Relaxed structures from a DFT study of the gas-phase insertion TiF4 + SiF2 → Ti(SiF3)F3

They can include metastable forms and fragments. Learned potentials proposed many of the starting structures.

A free molecule (6 F, 1 Si and 1 Ti atoms, singlet), relaxed in ωB97X-D3(BJ):
8
pbc="F F F"
Ti -0.156 -1.279 0.404
F -0.767 -1.101 2.026
F -1.29 -1.926 -0.748
F 1.461 -1.916 0.287
F 0.711 1.222 -1.841
Si 0.137 1.141 -0.362
F -1.241 1.929 -0.346
F 1.144 1.93 0.579

The reactants' complex (6 F, 1 Si and 1 Ti atoms, singlet), relaxed in ωB97X-D3(BJ):
8
pbc="F F F"
Ti 0.15 -0.848 0.379
F -0.576 -2.366 -0.05
F 1.723 -1.004 -0.327
F -1.283 0.118 -0.46
F 0.189 -0.957 2.108
F 0.502 1.229 0.561
Si -0.751 2 -0.409
F 0.046 1.828 -1.801
